Relaxed structures from a DFT study of interstitial Ta in HfO2 (P21/c)

They can include metastable forms and reference structures, such as a clean host or a free molecule. Learned potentials proposed many of the starting structures, and made any amorphous part.

A periodic cell (Hf48O96Ta, charge -3), relaxed in HSE06:
145
Lattice="-4.2489 10.3633 -5.2169 4.2489 10.3633 5.2169 11.0918 -5.1816 -5.2374" pbc="T T T"
Hf 7.754 5.424 -8.991
Ta 8.638 2.77 -8.127
O 6.153 6.53 -7.962
O 6.735 3.879 -7.706
O 6.658 9.033 -7.748
O 8.489 6.046 -7.076
O 8.416 0.882 -7.004
O 3.396 6.029 -7.032
O 8.452 11.217 -7.048
Hf 5.097 4.946 -6.768
Hf 5.113 10.16 -6.749
Hf 7.317 7.533 -6.35
Hf 2.251 7.564 -6.342
Hf 7.059 2.335 -6.135
O 3.985 8.61 -6.061
O 9.01 8.636 -6.057
O 8.994 -1.677 -6.007
O 3.903 3.428 -6.008
O 8.829 3.5 -6.04
O -1.083 8.623 -5.99
O 10.828 -3.837 -5.389
O 10.799 1.273 -5.361
O 0.766 6.42 -5.39
O 5.753 6.429 -5.351
O 10.853 6.406 -5.356
O 10.815 11.581 -5.356
O 5.735 11.631 -5.334
O 0.618 11.654 -5.305
O 5.577 1.145 -5.194
O 1.29 9.192 -5.193
O 6.128 3.925 -5.052
O 6.25 9.122 -5.122
O 8.046 6.877 -4.453
O 7.99 1.697 -4.364
O 2.98 6.93 -4.417
O 2.951 12.144 -4.407
O 8.075 12.056 -4.427
O -2.214 12.186 -4.421
Hf 9.781 -2.364 -4.162
Hf 9.731 2.789 -4.176
Hf 9.756 7.978 -4.173
Hf 4.602 2.772 -4.073
Hf -0.193 7.971 -4.14
Hf 4.689 8.007 -4.144
Hf 9.906 13.125 -4.131
Hf -0.459 13.182 -4.125
Hf 4.668 13.197 -4.121
Hf 11.944 5.385 -3.751
Hf 11.982 0.232 -3.729
Hf 1.836 5.37 -3.729
Hf 6.868 5.398 -3.701
Hf 1.792 10.612 -3.706
Hf 6.889 10.596 -3.698
Hf 11.903 10.602 -3.654
Hf 6.915 15.735 -3.704
Hf 6.846 0.167 -3.648
O -1.422 9.758 -3.588
O 3.56 9.556 -3.465
O 8.581 -0.875 -3.406
O 3.519 4.312 -3.389
O 8.571 4.294 -3.428
O 8.555 9.442 -3.409
O 8.629 14.649 -3.403
O 3.477 14.693 -3.395
O 10.395 1.338 -2.755
O 10.387 6.499 -2.76
O 5.344 16.875 -2.753
O 5.303 1.339 -2.655
O 0.39 6.405 -2.75
O 5.323 6.513 -2.734
O 0.229 11.734 -2.704
O 5.311 11.722 -2.731
O 0.925 9.082 -2.556
O 10.158 11.647 -2.601
O 5.791 -1.347 -2.518
O 0.684 3.83 -2.513
O 5.807 3.843 -2.47
O 10.882 3.836 -2.537
O 5.797 9.012 -2.497
O 10.865 8.994 -2.515
O 0.673 14.216 -2.49
O 5.792 14.221 -2.491
O 12.685 6.067 -1.859
O 2.481 0.834 -1.764
O 7.607 0.846 -1.767
O 7.622 6.048 -1.823
O 2.574 6.06 -1.791
O 7.539 11.167 -1.755
O 2.547 11.272 -1.814
O 2.481 16.453 -1.792
Hf -0.897 4.99 -1.557
Hf -0.877 10.077 -1.622
Hf 4.241 -0.201 -1.497
Hf 4.243 4.977 -1.494
Hf 9.345 4.966 -1.548
Hf 4.221 10.14 -1.528
Hf 9.304 10.111 -1.511
Hf -0.88 15.342 -1.54
Hf 4.174 15.363 -1.52
Hf 1.329 2.393 -1.102
Hf 6.451 2.394 -1.062
Hf 11.586 2.376 -1.081
Hf 6.435 7.549 -1.088
Hf 1.301 7.561 -1.128
Hf 11.551 7.566 -1.102
Hf 1.311 12.733 -1.078
Hf 6.419 12.731 -1.076
O 3.075 3.452 -0.829
O 8.175 3.474 -0.808
O 13.241 3.464 -0.835
O 3.057 8.643 -0.815
O 8.146 8.594 -0.789
O 3.027 13.845 -0.78
Hf 1.393 18.042 -0.715
O 9.998 6.426 -0.138
O 4.887 6.454 -0.112
O 4.864 11.596 -0.114
O 0.1 19.654 -0.038
O 5.361 3.947 0.136
O 10.482 3.928 0.103
O 0.236 3.97 0.082
O 0.198 9.068 0.068
O 5.367 9.09 0.109
O 10.476 9.07 0.113
O 0.209 14.269 0.098
O 5.338 14.273 0.115
O 2.035 6.914 0.781
O 7.19 6.89 0.801
O 12.311 6.891 0.785
O 2.068 12.052 0.79
O 2.423 16.943 0.805
O 7.12 12.112 0.862
Hf 3.786 7.971 1.101
Hf 8.895 7.969 1.085
Hf 3.765 13.181 1.095
Hf 5.985 10.531 1.545
Hf 5.985 5.446 1.583
O 2.6 4.322 1.783
O 2.568 9.475 1.772
O 7.748 9.507 1.81
O 2.549 14.59 1.888
O 4.345 6.459 2.438
O 4.434 11.693 2.481
O 4.908 9.019 2.7
Hf 3.318 10.168 3.631

A periodic cell (Hf48O96Ta, charge -2, net moment 1 μB), relaxed in HSE06:
145
Lattice="-4.2489 10.3633 -5.2169 4.2489 10.3633 5.2169 11.0918 -5.1816 -5.2374" pbc="T T T"
Hf 7.744 5.363 -8.894
O 6.17 6.527 -7.939
O 6.486 3.939 -7.684
O 6.663 9.031 -7.725
O 3.339 6.046 -7.063
O 8.52 6.046 -7.073
O 8.491 11.239 -7.03
O 8.342 0.629 -6.796
Hf 5.107 10.166 -6.768
Hf 5.023 4.984 -6.725
Hf 2.244 7.587 -6.395
Hf 7.077 2.387 -6.281
Hf 7.334 7.531 -6.33
O 3.978 8.605 -6.099
O -1.141 8.669 -6.114
O 9.077 -1.859 -6.047
O 3.881 3.43 -6.033
O 8.794 3.6 -5.999
O 9.03 8.649 -6.044
O 0.728 6.43 -5.421
O 10.858 -3.967 -5.322
O 5.597 1.181 -5.256
O 10.845 1.174 -5.276
O 10.887 6.435 -5.339
O 5.746 6.452 -5.341
O 1.284 9.232 -5.278
O 5.739 11.63 -5.349
O 0.612 11.666 -5.349
O 10.891 11.653 -5.302
O 6.109 3.945 -5.063
O 6.234 9.121 -5.122
O 7.978 1.766 -4.4
O 2.934 6.944 -4.445
O 8.057 6.882 -4.444
Hf -0.195 8.026 -4.363
O -2.166 12.051 -4.42
O 2.951 12.144 -4.449
O 8.047 12.076 -4.42
Hf 9.723 2.798 -4.191
Hf 4.662 8.007 -4.157
Hf 9.782 7.991 -4.163
Hf 4.665 13.177 -4.152
Hf 9.77 -2.402 -4.133
Hf 4.601 2.798 -4.111
Hf -0.467 13.17 -4.129
Hf 9.811 13.153 -4.098
Hf 6.878 0.208 -3.731
Hf 11.995 0.214 -3.703
Hf 1.759 5.414 -3.702
Hf 6.859 5.402 -3.705
Hf 11.979 5.395 -3.715
Hf 1.784 10.629 -3.734
Hf 6.876 10.577 -3.7
Hf 6.866 15.746 -3.735
Hf 11.973 10.651 -3.595
O 8.619 -0.846 -3.469
O -1.579 9.457 -3.461
O 3.558 9.575 -3.489
O 3.459 4.336 -3.423
O 8.567 4.303 -3.419
O 8.559 9.454 -3.423
O 3.476 14.681 -3.426
O 8.544 14.664 -3.441
O 0.122 6.454 -2.777
O 5.298 16.884 -2.773
O 10.414 1.346 -2.73
O 5.315 1.353 -2.716
O 5.286 6.52 -2.736
O 10.414 6.501 -2.748
O 0.957 9.089 -2.65
O 10.196 11.637 -2.663
O 0.213 11.729 -2.721
O 5.305 11.718 -2.74
O 5.798 -1.335 -2.589
O 0.698 3.799 -2.504
O 10.89 3.837 -2.53
O 5.749 3.861 -2.481
O 5.782 9.015 -2.502
O 10.88 8.993 -2.528
O 0.685 14.229 -2.486
O 5.779 14.213 -2.512
Ta -1.773 7.545 -2.406
O 2.509 0.872 -1.828
O 7.604 0.851 -1.815
O 7.598 6.045 -1.822
O 12.706 6.002 -1.804
O 2.453 6.063 -1.83
O 7.548 11.173 -1.771
O 2.533 11.293 -1.832
O 2.519 16.428 -1.822
Hf 4.258 -0.162 -1.596
Hf 9.333 4.964 -1.562
Hf -0.792 10.086 -1.592
Hf -0.887 4.881 -1.483
Hf 4.171 4.986 -1.524
Hf 4.195 10.141 -1.544
Hf 9.311 10.114 -1.524
Hf -0.867 15.343 -1.496
Hf 4.223 15.323 -1.547
Hf 1.321 2.344 -1.078
Hf 6.446 2.399 -1.102
Hf 11.569 2.378 -1.095
Hf 6.415 7.549 -1.099
Hf 11.554 7.545 -1.111
Hf 1.189 7.604 -1.138
Hf 6.414 12.721 -1.094
Hf 1.324 12.754 -1.071
Hf 1.363 17.93 -1.069
O 13.296 3.443 -0.799
O 3.027 3.464 -0.804
O 8.162 3.474 -0.83
O 8.142 8.589 -0.826
O 3.008 8.674 -0.812
O 3.042 13.848 -0.787
O 4.847 6.438 -0.118
O 9.98 6.427 -0.15
O 4.85 11.606 -0.118
O 0.261 3.878 0.132
O 5.341 3.94 0.115
O 10.468 3.923 0.077
O 0.237 9.109 0.122
O 5.34 9.094 0.103
O 10.485 9.077 0.067
O 0.233 14.315 0.112
O 5.343 14.292 0.105
O 0.287 19.453 0.123
O 2.052 6.9 0.787
O 7.162 6.901 0.796
O 12.273 6.911 0.81
O 2.083 12.079 0.815
O 7.118 12.114 0.825
O 2.279 17.227 0.763
Hf 8.894 7.979 1.047
Hf 3.742 7.981 1.056
Hf 3.782 13.183 1.098
Hf 5.995 5.401 1.523
Hf 5.98 10.564 1.51
O 7.74 9.528 1.742
O 2.631 4.317 1.818
O 2.61 9.485 1.816
O 2.597 14.661 1.846
O 4.443 6.524 2.514
O 4.423 11.675 2.507
O 4.933 9.02 2.728
Hf 3.356 10.126 3.708

A periodic cell (Hf48O96Ta, charge -1), relaxed in HSE06:
145
Lattice="-4.2489 10.3633 -5.2169 4.2489 10.3633 5.2169 11.0918 -5.1816 -5.2374" pbc="T T T"
Hf 7.751 5.396 -8.936
O 6.179 6.512 -7.997
O 6.656 9.019 -7.772
O 6.647 3.86 -7.737
O 8.492 11.241 -7.055
O 8.456 0.872 -7.006
O 8.478 6.045 -7.042
O 3.362 6.059 -7.042
Hf 5.078 4.972 -6.772
Hf 5.094 10.146 -6.798
Hf 7.269 2.38 -6.315
Hf 2.179 7.575 -6.322
Hf 7.328 7.567 -6.349
O 9.037 -1.73 -6.072
O 8.963 3.456 -6.052
O 3.915 8.635 -6.073
O 9.015 8.659 -6.052
O 3.912 3.463 -6.04
O -1.22 8.673 -6.003
O 10.872 -3.904 -5.415
O 10.862 1.258 -5.351
O 5.744 6.437 -5.388
O 5.751 11.62 -5.395
O 5.696 1.242 -5.334
O 0.611 6.486 -5.328
O 10.7 6.475 -5.314
O 0.603 11.615 -5.32
O 10.847 11.641 -5.343
O 6.23 9.121 -5.204
O 6.188 3.919 -5.117
O 11.186 3.859 -5.1
O 1.11 9.126 -5.095
O 2.956 6.891 -4.457
O 7.992 1.712 -4.428
O 7.997 6.945 -4.413
O -2.162 12.092 -4.399
O 2.936 12.056 -4.409
O 8.061 12.1 -4.45
Hf 9.771 -2.367 -4.175
Hf 4.701 7.953 -4.216
Hf 4.655 13.171 -4.155
Hf 4.606 2.788 -4.141
Hf 9.707 2.769 -4.14
Hf -0.46 8.001 -4.123
Hf 9.766 7.993 -4.138
Hf -0.417 13.159 -4.092
Hf 9.771 13.183 -4.149
Hf 6.932 10.57 -3.79
Hf 6.839 0.202 -3.703
Hf 12.029 0.236 -3.732
Hf 1.776 5.444 -3.695
Hf 6.878 5.378 -3.727
Hf 11.789 5.376 -3.674
Hf 1.783 10.55 -3.674
Hf 11.969 10.603 -3.704
Hf 6.87 15.768 -3.71
O 8.584 -0.863 -3.459
O 3.506 9.445 -3.464
O 8.648 9.55 -3.467
O 3.45 4.297 -3.398
O 8.586 4.318 -3.446
O -1.617 9.511 -3.396
O 3.484 14.659 -3.406
O 8.584 14.679 -3.43
O 10.431 1.306 -2.766
O 5.287 6.476 -2.767
O 5.394 11.699 -2.827
O 5.269 1.326 -2.722
O 0.215 6.539 -2.702
O 10.281 6.58 -2.659
O 5.939 8.928 -2.67
O 0.249 11.664 -2.671
O 10.41 11.718 -2.729
O 5.308 16.89 -2.722
O 5.753 -1.319 -2.494
O 0.677 3.808 -2.492
O 5.769 3.821 -2.503
O 10.809 3.805 -2.479
O 0.705 9.043 -2.473
O 10.93 9.056 -2.51
O 0.682 14.176 -2.479
O 5.787 14.214 -2.511
O 2.399 0.889 -1.865
O 7.604 0.864 -1.825
O 7.585 5.954 -1.822
O 12.641 5.997 -1.776
O 2.537 6.11 -1.818
O 7.613 11.204 -1.838
O 2.533 16.444 -1.811
Hf 4.457 10.122 -1.729
O 2.677 11.264 -1.735
Hf 4.154 -0.199 -1.559
Hf -0.902 4.996 -1.512
Hf 4.235 4.971 -1.529
Hf 9.315 4.96 -1.508
Hf -0.887 10.138 -1.485
Hf 9.332 10.137 -1.54
Hf -0.873 15.332 -1.525
Hf 4.237 15.347 -1.534
Hf 6.47 7.511 -1.151
Hf 1.373 2.414 -1.052
Hf 6.424 2.356 -1.088
Hf 11.553 2.372 -1.122
Hf 11.538 7.558 -1.102
Hf 6.462 12.737 -1.111
Hf 1.323 17.919 -1.085
Hf 1.341 7.592 -1.041
Hf 1.316 12.696 -0.996
O 8.242 8.558 -0.879
O 8.143 3.434 -0.809
O 3.058 3.479 -0.767
O 13.257 3.462 -0.798
O 3.049 8.785 -0.753
O 3.026 13.869 -0.793
O 4.851 11.704 -0.217
O 4.9 6.411 -0.125
O 9.993 6.415 -0.091
O 5.638 9.024 -0.057
O 0.255 3.943 0.105
O 5.37 3.905 0.124
O 10.462 3.915 0.111
O 10.473 9.1 0.113
O 0.226 14.324 0.108
O 5.386 14.377 0.086
O 0.223 19.492 0.112
Ta 3.059 10.66 0.4
O 7.216 6.846 0.769
O 2.12 6.897 0.769
O 12.301 6.915 0.792
O 7.141 12.078 0.771
O 2.048 17.315 0.823
Hf 3.902 8.03 1.043
O 1.906 12.365 1.024
Hf 8.879 7.982 1.066
Hf 3.782 13.327 1.07
Hf 5.892 10.503 1.427
Hf 6.02 5.388 1.527
O 2.636 4.303 1.808
O 7.691 9.46 1.797
O 2.665 14.844 1.793
O 2.413 9.335 1.883
O 4.169 11.565 2.237
O 4.482 6.498 2.514
O 4.921 9.017 2.736
Hf 3.298 10.139 3.694

A periodic cell (Hf48O96Ta, net moment 1 μB), relaxed in HSE06:
145
Lattice="-4.2489 10.3633 -5.2169 4.2489 10.3633 5.2169 11.0918 -5.1816 -5.2374" pbc="T T T"
Hf 7.805 5.382 -8.898
O 6.205 6.501 -7.965
O 6.688 3.857 -7.738
O 6.647 9.021 -7.737
O 8.502 0.887 -7.061
O 3.37 6.044 -7.007
O 8.52 6.084 -7.037
O 8.468 11.246 -7.05
Hf 5.11 4.975 -6.761
Hf 5.084 10.143 -6.752
Hf 7.348 2.397 -6.321
Hf 2.186 7.549 -6.291
Hf 7.322 7.559 -6.314
O 9 -1.707 -6.003
O 3.949 3.466 -6.036
O 9.071 3.47 -6.015
O -1.221 8.633 -6.04
O 3.904 8.631 -6.038
O 8.991 8.69 -6.012
O 10.847 -3.942 -5.367
O 5.732 6.443 -5.356
O 5.745 11.633 -5.355
O 10.837 11.638 -5.366
O 10.825 1.179 -5.329
O 5.765 1.265 -5.345
O 0.613 6.419 -5.328
O 0.637 11.602 -5.339
O 10.605 6.521 -5.181
O 6.252 3.939 -5.128
O 1.084 9.089 -5.051
O 6.213 9.13 -5.149
O 2.95 12.079 -4.456
O 8.045 1.724 -4.421
O 2.922 6.912 -4.395
O 7.967 6.981 -4.367
O -2.167 12.059 -4.438
O 8.064 12.117 -4.44
Hf 4.683 2.803 -4.15
Hf -0.507 7.95 -4.173
Hf 4.668 7.98 -4.153
Hf 9.785 13.193 -4.16
Hf 9.774 -2.393 -4.138
Hf 9.744 2.807 -4.137
Hf 9.726 8.031 -4.096
Hf -0.467 13.177 -4.145
Hf 4.653 13.17 -4.133
Hf 6.878 0.212 -3.692
Hf 11.96 0.194 -3.707
Hf 1.768 5.376 -3.708
Hf 6.872 5.405 -3.705
Hf 1.798 10.595 -3.718
Hf 6.9 10.591 -3.746
Hf 11.963 10.576 -3.711
Hf 6.863 15.759 -3.668
O 3.496 4.309 -3.452
Hf 11.757 5.429 -3.516
O 3.549 9.54 -3.466
O 8.594 -0.875 -3.421
O 8.6 4.345 -3.408
O -1.525 9.479 -3.357
O 8.618 9.589 -3.423
O 3.467 14.666 -3.411
O 8.602 14.682 -3.425
O 5.382 11.722 -2.767
O 5.304 1.323 -2.729
O 10.416 1.339 -2.732
O 5.28 6.495 -2.73
O 0.191 6.566 -2.727
O 0.193 11.721 -2.743
O 10.431 11.727 -2.741
O 5.298 16.885 -2.693
O 10.286 6.61 -2.584
O 5.907 8.973 -2.576
O 5.775 -1.332 -2.47
O 0.647 3.835 -2.52
O 5.795 3.83 -2.521
O 10.91 9.066 -2.48
O 0.632 14.236 -2.523
O 5.772 14.226 -2.481
O 10.836 3.858 -2.433
O 0.953 9.179 -2.247
O 2.687 11.423 -1.904
O 2.479 0.851 -1.824
O 7.617 0.866 -1.818
O 2.455 5.904 -1.799
O 7.56 6.006 -1.776
O 12.71 6.099 -1.796
O 7.61 11.23 -1.802
O 2.481 16.423 -1.82
Hf 4.411 10.164 -1.625
Hf 4.207 -0.214 -1.526
Hf -0.915 4.927 -1.523
Hf 4.235 4.943 -1.545
Hf 9.274 4.975 -1.458
Hf 9.325 10.172 -1.517
Hf -0.917 15.339 -1.528
Hf 4.183 15.316 -1.517
Hf -0.776 10.222 -1.437
Hf 1.323 2.368 -1.1
Hf 6.433 2.363 -1.102
Hf 11.552 2.379 -1.093
Hf 1.33 7.416 -1.076
Hf 6.442 7.552 -1.096
Hf 1.213 12.738 -1.073
Hf 6.482 12.766 -1.096
Hf 1.291 17.926 -1.121
Hf 11.509 7.595 -1.028
O 3.187 8.383 -0.981
O 13.279 3.489 -0.857
O 3.06 3.419 -0.831
O 8.144 3.448 -0.8
O 8.188 8.616 -0.824
O 2.984 13.852 -0.767
Ta 2.073 10.123 -0.413
O 4.881 6.407 -0.11
O 4.964 11.658 -0.142
O 9.97 6.428 -0.047
O 0.249 3.881 0.106
O 5.357 3.907 0.094
O 10.455 3.927 0.14
O 5.421 9.089 0.083
O 10.456 9.108 0.138
O 0.213 14.313 0.119
O 5.34 14.282 0.111
O 0.266 19.478 0.1
O 0.281 9.03 0.202
O 2.066 11.937 0.714
O 2.08 6.867 0.802
O 7.178 6.898 0.809
O 12.29 6.907 0.822
O 7.223 12.09 0.803
O 2.058 17.245 0.766
Hf 3.809 7.963 1.036
Hf 3.778 13.165 1.043
Hf 8.882 7.979 1.105
Hf 5.998 5.384 1.517
Hf 6.013 10.591 1.486
O 2.512 9.504 1.669
O 2.58 4.289 1.805
O 7.722 9.499 1.797
O 2.567 14.615 1.821
O 4.429 6.532 2.476
O 4.416 11.688 2.46
O 4.866 9.043 2.676
Hf 3.349 10.183 3.673

A periodic cell (Hf48O96Ta, charge +2, net moment 1 μB), relaxed in HSE06:
145
Lattice="-4.2489 10.3633 -5.2169 4.2489 10.3633 5.2169 11.0918 -5.1816 -5.2374" pbc="T T T"
Hf 7.583 5.365 -8.852
O 6.095 6.539 -7.912
O 6.601 3.841 -7.709
O 6.666 9.034 -7.728
O 8.489 0.879 -7.05
O 3.343 6.034 -7.025
O 8.452 6.019 -7.044
O 8.464 11.231 -7.022
Hf 5.089 10.152 -6.753
Hf 5.06 4.959 -6.724
Hf 7.306 2.376 -6.334
Hf 2.224 7.526 -6.341
Hf 7.303 7.557 -6.319
O 9.028 8.632 -6.057
O 9.029 -1.726 -6.039
O 3.889 3.447 -6.025
O 9.017 3.47 -6.023
O -1.275 8.749 -5.953
O 3.883 8.666 -6.021
O 5.752 1.262 -5.386
O 10.887 6.453 -5.43
O 10.842 11.615 -5.351
O 10.838 -3.925 -5.329
O 10.855 1.262 -5.343
O 5.722 6.439 -5.328
O 0.634 6.46 -5.349
O 5.716 11.614 -5.335
O 6.213 3.926 -5.125
O 6.21 9.099 -5.116
O 0.941 9.242 -5.141
Ta -1.039 10.542 -4.851
O 8.073 1.727 -4.461
O 2.927 12.083 -4.458
O 2.917 6.926 -4.429
O 8.053 6.895 -4.444
O 8.012 12.087 -4.422
O -2.229 12.196 -4.343
Hf 4.657 2.809 -4.167
Hf 9.757 7.988 -4.164
Hf -0.435 13.334 -4.153
Hf 9.764 -2.382 -4.15
Hf 9.78 2.816 -4.148
Hf -0.442 7.841 -4.107
Hf 4.66 7.981 -4.143
Hf 9.727 13.145 -4.149
Hf 4.659 13.171 -4.14
Hf 6.952 0.211 -3.795
Hf 11.963 0.232 -3.704
Hf 1.798 5.385 -3.692
Hf 6.878 5.395 -3.717
Hf 12.008 5.391 -3.718
Hf 1.824 10.579 -3.714
Hf 6.855 10.574 -3.703
Hf 11.983 10.559 -3.706
Hf 6.884 15.746 -3.729
O 8.586 9.499 -3.453
O 8.639 -0.85 -3.447
O 3.5 4.322 -3.424
O 8.586 4.302 -3.429
O -1.768 9.301 -3.357
O 3.464 9.476 -3.397
O 3.46 14.646 -3.391
O 8.59 14.683 -3.421
O -0.057 11.464 -3.075
O 5.382 1.331 -2.833
O 10.436 6.509 -2.78
O 10.427 11.691 -2.755
O 5.301 16.845 -2.758
O 10.41 1.344 -2.728
O 0.213 6.456 -2.704
O 5.313 6.521 -2.734
O 5.271 11.693 -2.717
O 5.911 -1.429 -2.618
O 0.691 3.843 -2.489
O 5.788 3.845 -2.519
O 10.909 3.854 -2.521
O 0.645 8.98 -2.501
O 5.76 9.039 -2.499
O 10.899 9.02 -2.541
O 0.664 14.13 -2.496
O 5.791 14.193 -2.506
Hf 4.421 -0.223 -1.835
O 7.614 0.864 -1.849
O 12.74 6.044 -1.823
O 2.531 6.079 -1.82
O 7.619 6.054 -1.839
O 7.597 11.224 -1.811
O 2.404 11.256 -1.838
O 2.54 16.464 -1.832
O 2.585 0.827 -1.635
Hf 9.339 4.97 -1.564
Hf 9.335 10.15 -1.565
Hf -0.898 4.965 -1.512
Hf 4.246 5 -1.54
Hf -0.9 10.121 -1.499
Hf 4.206 10.155 -1.516
Hf -0.913 15.342 -1.514
Hf 4.244 15.338 -1.546
Hf 1.308 2.414 -1.071
Hf 6.482 2.4 -1.137
Hf 11.536 2.378 -1.101
Hf 1.336 7.554 -1.079
Hf 6.448 7.562 -1.116
Hf 11.574 7.559 -1.133
Hf 6.427 12.725 -1.085
Hf 1.306 17.91 -1.074
Hf 1.389 12.808 -1.001
O 8.177 8.622 -0.859
O 3.03 3.515 -0.803
O 8.168 3.476 -0.813
O 13.249 3.455 -0.825
O 3.031 8.673 -0.788
O 3.067 13.861 -0.755
O 4.836 1.389 -0.238
O 10.004 6.436 -0.164
O 4.875 6.483 -0.121
O 4.856 11.619 -0.099
O 10.487 9.115 0.037
O 0.248 3.925 0.11
O 10.46 3.926 0.097
O 5.381 4.001 0.091
O 0.24 9.117 0.114
O 5.357 9.129 0.107
O 0.245 14.295 0.11
O 5.373 14.297 0.115
O 0.184 19.438 0.131
O 7.217 6.879 0.749
O 2.061 6.923 0.818
O 12.281 6.915 0.789
O 2.097 12.099 0.833
O 7.171 12.07 0.847
O 2.095 17.187 0.759
Hf 8.954 7.936 0.991
Hf 3.785 7.982 1.086
Hf 3.829 13.182 1.123
Hf 6.046 5.44 1.514
Hf 5.993 10.542 1.519
O 7.73 9.443 1.717
O 2.626 4.393 1.8
O 2.636 9.507 1.813
O 2.618 14.656 1.831
O 4.457 6.501 2.5
O 4.51 11.693 2.532
O 4.935 9.025 2.727
Hf 3.351 10.133 3.715

A periodic cell (Hf48O96Ta, charge +3), relaxed in HSE06:
145
Lattice="-4.2489 10.3633 -5.2169 4.2489 10.3633 5.2169 11.0918 -5.1816 -5.2374" pbc="T T T"
Hf 7.699 5.417 -8.971
O 6.152 6.534 -7.966
O 6.664 3.845 -7.762
O 6.644 9.065 -7.723
O 8.497 0.897 -7.07
O 8.453 6.089 -7.097
O 8.534 11.344 -7.116
O 3.369 6.049 -7.033
Hf 5.087 4.963 -6.775
Hf 5.034 10.105 -6.721
Hf 7.309 2.376 -6.348
Hf 2.168 7.547 -6.298
Hf 7.276 7.57 -6.31
O 3.936 3.451 -6.055
O 8.995 -1.701 -6.033
O 9.118 3.476 -6.024
O -1.204 8.635 -6.034
O 3.894 8.639 -6.021
O 8.985 8.694 -6.022
Hf 7.082 12.715 -5.969
O 10.843 -3.924 -5.353
O 5.758 1.266 -5.354
O 5.733 6.42 -5.355
O 10.863 6.352 -5.358
O 10.837 11.61 -5.36
O 10.901 1.199 -5.347
O 0.609 6.44 -5.316
O 0.621 11.611 -5.345
O 5.599 11.507 -5.217
O 6.261 3.919 -5.144
O 1.092 9.091 -5.076
O 6.217 9.063 -5.106
O 8.052 1.681 -4.472
O 8.067 6.869 -4.464
O 2.928 6.895 -4.425
O -2.177 12.074 -4.442
O 2.876 12.092 -4.389
O 8.045 12.031 -4.325
Hf 9.72 -2.385 -4.158
Hf 4.675 2.811 -4.153
Hf 9.674 2.783 -4.156
Hf -0.452 13.155 -4.163
Hf -0.481 7.974 -4.129
Hf 4.637 7.962 -4.132
Hf 9.727 8.026 -4.148
Hf 9.784 13.13 -4.144
Hf 4.562 13.158 -4.044
Hf 11.964 0.06 -3.749
Hf 6.853 0.203 -3.7
Hf 1.766 5.392 -3.694
Hf 6.875 5.384 -3.731
Hf 11.95 5.561 -3.708
Hf 1.749 10.559 -3.687
Hf 11.992 10.567 -3.722
Hf 6.861 15.769 -3.669
Hf 6.823 10.509 -3.622
O -1.659 9.513 -3.453
O 8.599 14.667 -3.494
O 8.599 -0.853 -3.413
O 3.499 4.32 -3.429
O 8.608 4.29 -3.39
O 3.47 9.487 -3.406
O 8.561 9.466 -3.389
O 3.458 14.691 -3.389
Ta 12.517 2.763 -2.929
O 5.335 6.503 -2.752
O 5.316 1.334 -2.734
O 10.575 1.484 -2.705
O 0.207 6.523 -2.719
O 10.407 6.565 -2.733
O 0.185 11.708 -2.732
O 5.287 11.699 -2.668
O 10.418 11.712 -2.741
O 5.293 16.884 -2.706
O 5.799 -1.331 -2.486
O 0.675 3.849 -2.501
O 5.809 3.84 -2.521
O 5.77 9.012 -2.507
O 10.9 9.059 -2.515
O 0.672 14.22 -2.505
O 5.765 14.215 -2.461
O 10.952 3.95 -2.394
O 0.64 9.041 -2.405
O 2.509 0.869 -1.814
O 7.644 0.903 -1.832
O 7.63 6.039 -1.836
O 2.526 6.062 -1.808
O 12.755 6.088 -1.846
O 2.49 11.226 -1.798
O 7.586 11.188 -1.76
O 2.48 16.407 -1.8
Hf 4.238 4.954 -1.558
Hf -0.966 10.218 -1.62
Hf 4.221 -0.219 -1.522
Hf -0.901 4.959 -1.539
Hf 9.299 4.97 -1.488
Hf 4.21 10.171 -1.529
Hf 9.336 10.154 -1.517
Hf -0.878 15.315 -1.536
Hf 4.215 15.342 -1.498
Hf 1.344 2.38 -1.098
Hf 6.435 2.374 -1.096
Hf 1.338 7.53 -1.102
Hf 6.507 7.554 -1.137
Hf 11.533 7.582 -1.09
Hf 1.338 12.75 -1.102
Hf 6.445 12.748 -1.074
Hf 1.334 17.924 -1.103
O 13.217 3.376 -1.024
O 3.044 3.474 -0.815
O 8.157 3.45 -0.77
O 3.075 8.631 -0.78
O 8.206 8.608 -0.823
O 3.053 13.813 -0.814
O 4.922 6.451 -0.16
O 9.985 6.425 -0.11
O 4.871 11.623 -0.085
O 0.22 3.864 0.092
O 5.352 3.936 0.094
O 5.452 9.141 0.054
O 10.47 9.106 0.112
O 0.229 14.26 0.102
O 5.358 14.295 0.121
O 0.171 19.471 0.067
O 10.389 3.919 0.209
O 0.484 8.855 0.5
O 2.196 6.782 0.813
O 7.172 6.916 0.798
O 12.276 6.903 0.784
O 2.08 12.11 0.792
O 7.193 12.125 0.813
O 2.045 17.284 0.794
Hf 4.041 7.98 0.948
Hf 8.9 7.984 1.092
Hf 3.814 13.18 1.082
Hf 6.018 5.388 1.521
Hf 6.053 10.61 1.519
O 2.593 4.248 1.83
O 2.658 9.465 1.806
O 7.755 9.512 1.784
O 2.617 14.682 1.787
O 4.44 6.54 2.465
O 4.436 11.691 2.507
O 4.953 9.044 2.671
Hf 3.402 10.202 3.692
